Relaxed structures: P63/mmc Hf2S(10-12) on Pmmn Cu3Ge(001)

2 cells of Hf2S(10-12) on 4 of Cu3Ge(001), with [1-210] along [110]; the film is strained by +0.7% and −2.1% in the plane and +0.5% along its normal. The learned potential PET-MAD placed the film on the substrate, for up to three pairs of terminations. DFT then relaxed up to 6 Å on each side of the interface, with the rest of the substrate held and the rest of the film rigid, and the same atoms of each slab alone.

The interface (72 Cu, 24 Ge, 40 Hf and 20 S atoms), relaxed in r2SCAN+rVV10:
156
Lattice="4.1576 5.2182 0 -8.3152 10.4363 0 0 0 38.4" pbc="T T F"
Ge -2.079 5.219 6.587
Ge 2.078 5.219 6.587
Ge -6.237 10.437 6.587
Ge -2.079 10.437 6.587
Cu -2.079 2.61 6.684
Cu 2.078 2.61 6.684
Cu -6.237 7.828 6.684
Cu -2.079 7.828 6.684
Cu 0 1.285 7.268
Cu 0 3.938 7.27
Cu -4.157 6.503 7.268
Cu 0 6.503 7.268
Cu -4.158 9.156 7.27
Cu 0 9.156 7.27
Cu -4.157 11.721 7.268
Cu -4.158 14.374 7.27
Cu -2.079 3.937 8.818
Cu 2.078 3.937 8.818
Cu -2.079 6.503 8.819
Cu 2.078 6.503 8.819
Cu -6.237 9.155 8.818
Cu -2.079 9.155 8.818
Cu -6.237 11.721 8.819
Cu -2.079 11.721 8.819
Cu -0.002 0.004 9.522
Ge 0.001 2.612 9.478
Cu -4.159 5.222 9.522
Cu -0.002 5.222 9.522
Ge -4.156 7.83 9.478
Ge 0.001 7.83 9.478
Cu -4.159 10.44 9.522
Ge -4.156 13.048 9.478
Cu -2.078 2.609 10.997
Cu 2.079 2.609 10.997
Cu -6.236 7.827 10.997
Cu -2.078 7.827 10.997
Ge -2.078 5.217 11.076
Ge 2.08 5.217 11.076
Ge -6.236 10.435 11.076
Ge -2.078 10.435 11.076
Cu 0 1.298 11.751
Cu 0 3.92 11.751
Cu -4.158 6.516 11.751
Cu 0 6.516 11.751
Cu -4.158 9.138 11.751
Cu 0 9.138 11.751
Cu -4.158 11.734 11.751
Cu -4.158 14.356 11.751
Cu -2.079 3.907 13.229
Cu 2.079 3.907 13.229
Cu -2.079 6.529 13.229
Cu 2.079 6.529 13.229
Cu -6.236 9.125 13.229
Cu -2.079 9.125 13.229
Cu -6.236 11.747 13.229
Cu -2.079 11.747 13.229
Cu -0.013 0.046 13.906
Ge -0.019 2.681 13.938
Ge -4.14 7.764 13.894
Ge -4.164 13.024 13.898
Cu -0.025 5.25 14.02
Ge -0.005 7.835 14.024
Cu -4.136 10.441 13.959
Cu 0.006 10.402 14.046
Cu -2.057 12.876 15.362
Cu 2.032 2.644 15.539
Ge -6.244 10.543 15.451
Ge 1.997 5.329 15.557
Cu -1.965 7.773 15.607
Cu 1.974 7.89 15.574
Ge -2.069 5.256 15.656
Ge -2.069 10.351 15.659
Cu -4.102 8.926 15.969
Cu -4.205 14.345 15.95
Cu -0.065 1.468 16.073
Cu -4.152 11.772 16.207
Cu -0.045 4.02 16.353
Cu -4.134 6.418 16.357
Cu 0.034 9.116 16.515
Cu -0.125 6.552 16.782
Cu -6.219 9.053 17.299
Cu 2.047 4.066 17.723
Cu -2.11 11.74 17.845
Cu 2.112 6.617 17.911
Cu -1.978 4.016 17.992
Cu -4.133 10.119 17.989
Cu -8.201 10.488 17.963
Cu -6.057 11.67 18.017
Cu -1.952 9.109 18.07
Ge -4.17 13.394 18.262
Ge 0.083 2.585 18.44
Ge -4.089 7.734 18.411
Cu -4.08 5.329 18.798
Cu 0.139 5.151 18.887
Ge 0.153 8.073 18.902
Cu -1.879 6.576 19.005
Hf -5.988 9.095 19.881
Hf -3.859 11.549 20.022
Hf 0.028 0.542 20.437
Hf 2.11 2.99 20.35
Hf -2.426 4.256 20.926
Hf -1.404 9.678 21.019
Hf -3.52 7.07 21.142
S 0.211 4.401 21.303
Hf -0.382 6.858 21.346
S 2.251 7.011 21.396
S -1.908 12.238 21.419
S -4.003 9.543 21.466
Hf -3.859 13.764 22.349
Hf -5.937 11.148 22.375
Hf 0.007 2.465 23.006
Hf 2.067 5.06 23.009
S -1.942 3.884 23.886
S 0.118 6.503 23.912
Hf -0.382 9.019 23.924
Hf -3.437 9.205 23.902
Hf -1.368 11.822 23.886
Hf -2.488 6.363 23.972
S -6.077 9.13 24
S -3.999 11.747 23.997
Hf -8.033 10.603 24.929
Hf -5.952 13.213 24.94
Hf -0.012 4.521 25.609
Hf 2.067 7.13 25.609
Hf -5.551 8.702 26.49
Hf -3.473 11.311 26.49
S -1.948 5.973 26.566
S 0.131 8.582 26.566
S -6.103 11.221 26.59
S -4.024 13.83 26.59
Hf -4.574 5.878 26.661
Hf -2.496 8.487 26.661
Hf 0.28 2.242 27.56
Hf 2.358 4.851 27.56
Hf -2.074 3.984 28.29
Hf 0.005 6.593 28.29
Hf -5.544 10.772 29.093
Hf -3.465 13.381 29.093
S 0.138 0.261 29.2
S 2.217 2.87 29.2
S -4.07 5.403 29.159
S -1.991 8.012 29.159
Hf -4.565 7.915 29.295
Hf -2.486 10.524 29.295
Hf 0.334 4.338 30.288
Hf 2.413 6.947 30.288
Hf -2.213 6.04 30.765
Hf -0.134 8.649 30.765
Hf -7.572 10.232 31.655
Hf -5.493 12.842 31.655
Hf -4.521 9.975 31.788
Hf -2.442 12.584 31.788
S 0.218 2.325 31.889
S 2.296 4.934 31.889
S -4.049 7.48 31.894
S -1.971 10.089 31.894

The strained slab of P63/mmc Hf2S(10-12) alone (40 Hf and 20 S atoms), relaxed in r2SCAN+rVV10:
60
Lattice="4.1576 5.2182 0 -8.3152 10.4363 0 0 0 25.6" pbc="T T F"
Hf -5.927 9.055 6.748
Hf -3.848 11.664 6.748
Hf 0.076 0.323 7.409
Hf 2.155 2.932 7.409
S 0.122 4.404 8.059
S 2.2 7.013 8.059
Hf -3.542 7.188 8.201
Hf -1.464 9.797 8.201
S -4.053 9.704 8.348
S -1.974 12.313 8.348
Hf -2.549 4.324 8.431
Hf -0.47 6.933 8.431
Hf -5.947 11.127 9.316
Hf -3.869 13.736 9.316
Hf -0.056 2.464 9.839
Hf 2.023 5.073 9.839
Hf -3.491 9.239 10.817
Hf -1.412 11.848 10.817
S -1.966 3.883 10.877
S 0.113 6.492 10.877
Hf -2.51 6.398 10.997
Hf -0.431 9.007 10.997
S -6.116 9.152 10.965
S -4.037 11.761 10.965
Hf -8.074 10.616 11.855
Hf -5.995 13.225 11.855
Hf -0.03 4.516 12.559
Hf 2.049 7.126 12.559
Hf -5.57 8.697 13.44
Hf -3.491 11.306 13.44
S -1.967 5.969 13.516
S 0.112 8.578 13.516
S -6.121 11.216 13.541
S -4.042 13.826 13.541
Hf -4.593 5.874 13.612
Hf -2.514 8.483 13.612
Hf 0.261 2.238 14.51
Hf 2.34 4.847 14.51
Hf -2.092 3.98 15.24
Hf -0.014 6.589 15.24
Hf -5.562 10.768 16.043
Hf -3.484 13.377 16.043
S -4.088 5.399 16.109
S -2.01 8.008 16.109
S 0.12 0.257 16.15
S 2.198 2.866 16.15
Hf -4.583 7.911 16.245
Hf -2.504 10.52 16.245
Hf 0.316 4.333 17.238
Hf 2.394 6.943 17.238
Hf -2.231 6.036 17.715
Hf -0.152 8.645 17.715
Hf -7.59 10.228 18.606
Hf -5.511 12.837 18.606
Hf -4.54 9.971 18.738
Hf -2.461 12.58 18.738
S 0.199 2.321 18.839
S 2.278 4.93 18.839
S -4.068 7.476 18.844
S -1.989 10.085 18.844

The interface (72 Cu, 24 Ge, 40 Hf and 20 S atoms), relaxed in r2SCAN+rVV10:
156
Lattice="4.1576 5.2182 0 -8.3152 10.4363 0 0 0 38.4" pbc="T T F"
Cu -2.08 3.91 6.641
Cu 2.078 3.91 6.641
Cu -2.079 6.526 6.641
Cu 2.078 6.526 6.641
Cu -6.237 9.129 6.641
Cu -2.08 9.129 6.641
Cu -6.237 11.744 6.641
Cu -2.079 11.744 6.641
Ge -0.001 2.611 6.995
Ge -4.158 7.829 6.995
Ge -0.001 7.829 6.995
Ge -4.158 13.047 6.995
Cu 0.001 0.002 7.156
Cu -4.157 5.22 7.156
Cu 0.001 5.22 7.156
Cu -4.157 10.438 7.156
Cu 2.076 2.609 8.791
Ge -2.079 5.218 8.783
Ge 2.078 5.218 8.783
Cu -2.081 7.828 8.791
Cu 2.076 7.828 8.791
Ge -6.237 10.436 8.783
Ge -2.079 10.436 8.783
Cu -2.081 13.046 8.791
Cu -0.002 1.315 9.405
Cu -0.004 3.904 9.405
Cu -4.16 6.533 9.405
Cu -0.002 6.533 9.405
Cu -4.161 9.122 9.405
Cu -0.004 9.122 9.405
Cu -4.16 11.751 9.405
Cu -4.161 14.34 9.405
Cu -2.081 3.916 10.952
Cu 2.077 3.916 10.952
Cu -2.08 6.521 10.953
Cu 2.078 6.521 10.953
Cu -6.238 9.134 10.952
Cu -2.081 9.134 10.952
Cu -6.237 11.739 10.953
Cu -2.08 11.739 10.953
Ge 0 2.609 11.621
Ge -4.158 7.827 11.621
Ge 0 7.827 11.621
Ge -4.158 13.045 11.621
Cu 0 0 11.663
Cu -4.158 5.218 11.663
Cu 0 5.218 11.663
Cu -4.158 10.436 11.663
Cu -2.079 2.609 13.149
Cu 2.079 2.609 13.149
Cu -6.236 7.827 13.149
Cu -2.079 7.827 13.149
Ge -2.079 5.218 13.191
Ge 2.079 5.218 13.191
Ge -6.236 10.436 13.191
Ge -2.079 10.436 13.191
Cu -0.006 1.407 13.814
Cu -4.126 6.415 13.815
Cu -4.17 14.374 13.844
Cu -4.129 9.144 13.905
Cu -4.18 11.712 13.857
Cu 0.011 3.974 13.97
Cu -0.058 6.5 14.034
Cu -0.005 9.045 13.958
Cu -2.075 11.603 15.292
Cu 2.107 4.01 15.423
Cu 2.031 6.638 15.408
Cu -6.274 9.296 15.351
Cu -6.245 11.852 15.434
Cu -2.009 3.933 15.458
Cu -2.105 9.052 15.56
Cu -1.992 6.495 15.691
Ge -4.141 7.614 15.812
Cu -0.069 0.249 15.888
Ge -4.117 13.026 15.905
Cu 0.044 10.299 16.115
Cu -4.18 10.541 16.142
Ge 0.096 2.732 16.188
Cu 0.08 5.27 16.379
Ge 0.113 7.836 16.374
Cu -6.119 7.808 17.264
Cu -5.96 13.203 17.698
Cu -3.756 14.557 17.715
Cu -1.747 2.702 17.843
Ge 2.323 5.324 17.822
Cu -3.87 8.789 17.768
Ge -1.756 10.538 17.785
Ge -5.735 10.369 18.131
Cu -3.517 6.399 18.157
Cu -1.64 8.005 18.195
Cu 0.382 1.283 18.313
Cu 0.385 3.859 18.663
Cu 0.431 9.252 18.786
Cu -3.834 12.436 18.762
Cu 0.444 6.715 18.853
Ge -1.546 5.252 19.019
Hf -5.479 7.551 19.775
Hf -3.505 10.124 19.878
Hf -5.934 12.032 20.343
Hf -3.771 14.697 20.297
Hf -2.061 2.822 20.78
Hf -1.017 8.24 20.993
Hf -3.159 5.648 21.18
S 0.517 2.981 21.288
Hf -0.018 5.452 21.319
S 2.619 5.556 21.277
S -1.549 10.773 21.346
S -3.615 8.151 21.407
Hf -3.497 12.32 22.222
Hf -5.589 9.698 22.295
Hf 0.346 1.007 22.937
Hf 2.43 3.627 22.941
S -1.575 2.436 23.845
Hf -1.019 10.387 23.83
Hf -2.133 4.919 23.941
S 0.483 5.072 23.863
Hf -0.016 7.593 23.877
S -5.731 7.691 23.922
Hf -3.083 7.779 23.853
S -3.65 10.321 23.922
Hf -5.594 11.77 24.861
Hf -3.516 14.376 24.868
Hf 0.346 3.08 25.549
Hf 2.425 5.689 25.549
Hf -5.194 7.261 26.43
Hf -3.115 9.87 26.43
S -1.591 4.533 26.506
S 0.488 7.142 26.506
S -5.745 9.78 26.53
S -3.666 12.389 26.53
Hf -2.138 7.047 26.602
Hf -0.059 9.656 26.602
Hf 0.637 0.802 27.5
Hf 2.716 3.411 27.5
Hf -1.716 2.544 28.23
Hf 0.362 5.153 28.23
Hf -5.186 9.332 29.033
Hf -3.107 11.941 29.033
S -1.634 6.571 29.099
S 0.445 9.181 29.099
S -5.741 11.866 29.14
S -3.662 14.475 29.14
Hf -4.207 6.475 29.235
Hf -2.128 9.084 29.235
Hf 0.691 2.897 30.228
Hf 2.77 5.506 30.228
Hf -1.855 4.599 30.705
Hf 0.224 7.208 30.705
Hf -5.135 11.401 31.596
Hf -3.056 14.01 31.596
Hf -4.163 8.534 31.728
Hf -2.085 11.143 31.728
S 0.575 0.884 31.829
S 2.654 3.493 31.829
S -3.692 6.039 31.834
S -1.613 8.649 31.834

The interface (72 Cu, 24 Ge, 40 Hf and 20 S atoms), relaxed in r2SCAN+rVV10:
156
Lattice="4.1576 5.2182 0 -8.3152 10.4363 0 0 0 40.32" pbc="T T F"
Ge -2.079 5.219 7.42
Ge 2.078 5.219 7.42
Ge -6.237 10.437 7.42
Ge -2.079 10.437 7.42
Cu -2.079 2.61 7.517
Cu 2.078 2.61 7.517
Cu -6.237 7.828 7.517
Cu -2.079 7.828 7.517
Cu 0 1.285 8.101
Cu 0 3.938 8.103
Cu -4.157 6.503 8.101
Cu 0 6.503 8.101
Cu -4.158 9.156 8.103
Cu 0 9.156 8.103
Cu -4.157 11.721 8.101
Cu -4.158 14.374 8.103
Cu -2.079 3.937 9.651
Cu 2.078 3.937 9.651
Cu -2.079 6.503 9.652
Cu 2.078 6.503 9.652
Cu -6.237 9.155 9.651
Cu -2.079 9.155 9.651
Cu -6.237 11.721 9.652
Cu -2.079 11.721 9.652
Ge 0.001 2.612 10.311
Ge -4.156 7.83 10.311
Ge 0.001 7.83 10.311
Ge -4.156 13.048 10.311
Cu -0.002 0.004 10.354
Cu -4.159 5.222 10.354
Cu -0.002 5.222 10.354
Cu -4.159 10.44 10.354
Cu -2.078 2.609 11.83
Cu 2.079 2.609 11.83
Cu -6.236 7.827 11.83
Cu -2.078 7.827 11.83
Ge -2.078 5.217 11.909
Ge 2.08 5.217 11.909
Ge -6.236 10.435 11.909
Ge -2.078 10.435 11.909
Cu 0 1.298 12.584
Cu 0 3.92 12.584
Cu -4.158 6.516 12.584
Cu 0 6.516 12.584
Cu -4.158 9.138 12.584
Cu 0 9.138 12.584
Cu -4.158 11.734 12.584
Cu -4.158 14.356 12.584
Cu -2.079 3.907 14.062
Cu 2.079 3.907 14.062
Cu -2.079 6.529 14.062
Cu 2.079 6.529 14.062
Cu -6.236 9.125 14.062
Cu -2.079 9.125 14.062
Cu -6.236 11.747 14.062
Cu -2.079 11.747 14.062
Cu -4.153 5.22 14.747
Ge 0 7.75 14.705
Ge -4.162 7.903 14.697
Ge 0.017 2.615 14.774
Cu -0.008 5.184 14.837
Cu -8.307 10.425 14.837
Cu -4.171 10.477 14.84
Ge -4.188 13.049 14.836
Cu -1.987 2.546 16.34
Cu -2.082 7.778 16.301
Ge -2.106 10.448 16.35
Cu -2.204 13.076 16.342
Cu 2.062 2.597 16.411
Ge -2.09 5.212 16.396
Ge 2.079 5.202 16.377
Ge -6.239 10.461 16.441
Cu 0.042 8.912 16.742
Cu -4.236 6.708 16.755
Cu 0.028 1.25 17.082
Cu 0.017 3.982 17.139
Cu -4.169 9.213 17.098
Cu 0.03 6.491 17.203
Cu -4.185 14.339 17.173
Cu -4.284 11.754 17.371
Cu -4.122 5.173 18.483
Cu -2.001 9.079 18.454
Cu -2.083 3.874 18.61
Cu -2.007 6.486 18.643
Cu -6.183 9.152 18.642
Cu -2.119 11.694 18.611
Cu 2.086 3.932 18.689
Cu 2.045 6.493 18.689
Ge -0.034 2.606 19.102
Ge -4.192 7.708 19.09
Cu 0.062 0.083 19.396
Cu -6.068 11.739 19.436
Cu -0.021 5.251 19.527
Cu -4.04 10.253 19.482
Ge -4.076 13.259 19.455
Ge 0.14 7.941 19.569
Hf -4.208 5.493 20.913
Hf -2.192 8.044 20.951
Hf 2.658 4.415 21.49
Hf -6.682 9.37 21.531
Hf 0.578 1.79 21.651
S 0.126 4.31 21.779
S -4.063 9.511 21.821
Hf -4.604 11.98 21.826
S -1.967 12.077 21.847
S 2.226 6.867 21.858
Hf -1.823 5.7 22.708
Hf 0.274 8.317 22.66
Hf -4.23 7.513 23.451
Hf -2.138 10.13 23.456
Hf 0.651 3.853 24.269
Hf 2.716 6.458 24.295
S -6.181 8.964 24.315
S -1.994 3.759 24.409
S 0.082 6.375 24.408
Hf -6.718 11.447 24.424
S -4.102 11.578 24.368
Hf -4.62 14.094 24.375
Hf -3.934 5.213 25.341
Hf -1.855 7.82 25.33
Hf -4.237 9.578 26.031
Hf -2.148 12.2 26.034
Hf -1.459 3.325 26.909
Hf 0.62 5.934 26.909
S -2.01 5.844 27.009
S 0.069 8.453 27.009
S -6.171 11.033 26.985
S -4.092 13.642 26.985
Hf 1.597 3.111 27.08
Hf 3.676 5.72 27.08
Hf -3.943 7.29 27.963
Hf -1.864 9.899 27.963
Hf -6.311 9.041 28.69
Hf -4.232 11.65 28.69
Hf -1.459 5.397 29.5
Hf 0.619 8.007 29.5
S 0.047 0.057 29.591
S 2.126 2.666 29.591
S -4.076 5.303 29.615
S -1.997 7.913 29.615
Hf -0.485 2.568 29.714
Hf 1.594 5.177 29.714
Hf -3.912 9.33 30.617
Hf -1.833 11.939 30.617
Hf -6.365 11.138 31.295
Hf -4.286 13.747 31.295
Hf -3.458 4.825 32.055
Hf -1.38 7.434 32.055
Hf -0.423 4.601 32.207
Hf 1.656 7.21 32.207
S 0.023 2.132 32.301
S 2.102 4.741 32.301
S -4.043 7.359 32.374
S -1.964 9.968 32.374
Hf -6.032 8.786 32.986
Hf -3.953 11.395 32.986

The strained slab of P63/mmc Hf2S(10-12) alone (40 Hf and 20 S atoms), relaxed in r2SCAN+rVV10:
60
Lattice="4.1576 5.2182 0 -8.3152 10.4363 0 0 0 25.6" pbc="T T F"
Hf -4.216 5.42 6.729
Hf -2.141 8.024 6.729
S -4.129 9.466 7.368
S -2.05 12.075 7.368
S 0.104 4.273 7.481
S 2.183 6.883 7.481
Hf 0.569 1.786 7.559
Hf 2.648 4.396 7.559
Hf -6.788 9.38 7.736
Hf -4.709 11.989 7.736
Hf -1.857 5.72 8.461
Hf 0.22 8.331 8.461
Hf -4.285 7.515 9.156
Hf -2.207 10.124 9.156
Hf 0.613 3.836 10.063
Hf 2.692 6.445 10.063
S -2.012 3.745 10.189
S 0.067 6.355 10.189
S -6.204 8.93 10.18
S -4.125 11.539 10.18
Hf -6.746 11.445 10.307
Hf -4.667 14.054 10.307
Hf -3.966 5.201 11.096
Hf -1.887 7.81 11.096
Hf -4.242 9.541 11.831
Hf -2.163 12.15 11.831
Hf -1.469 3.293 12.711
Hf 0.61 5.902 12.711
S -2.02 5.812 12.812
S 0.059 8.421 12.812
S -6.18 11.001 12.787
S -4.102 13.61 12.787
Hf 1.587 3.079 12.883
Hf 3.666 5.688 12.883
Hf -3.952 7.259 13.766
Hf -1.874 9.868 13.766
Hf -6.321 9.01 14.492
Hf -4.242 11.619 14.492
Hf -1.469 5.366 15.303
Hf 0.61 7.975 15.303
S -4.086 5.272 15.418
S -2.007 7.881 15.418
S -8.278 10.462 15.394
S -6.199 13.071 15.394
Hf -0.495 2.536 15.517
Hf 1.584 5.145 15.517
Hf -3.921 9.298 16.42
Hf -1.842 11.907 16.42
Hf -6.374 11.106 17.097
Hf -4.295 13.715 17.097
Hf -3.468 4.793 17.858
Hf -1.389 7.402 17.858
Hf -0.432 4.569 18.01
Hf 1.647 7.178 18.01
S 0.013 2.1 18.104
S 2.092 4.709 18.104
S -4.053 7.327 18.177
S -1.974 9.936 18.177
Hf -6.042 8.754 18.788
Hf -3.963 11.363 18.788
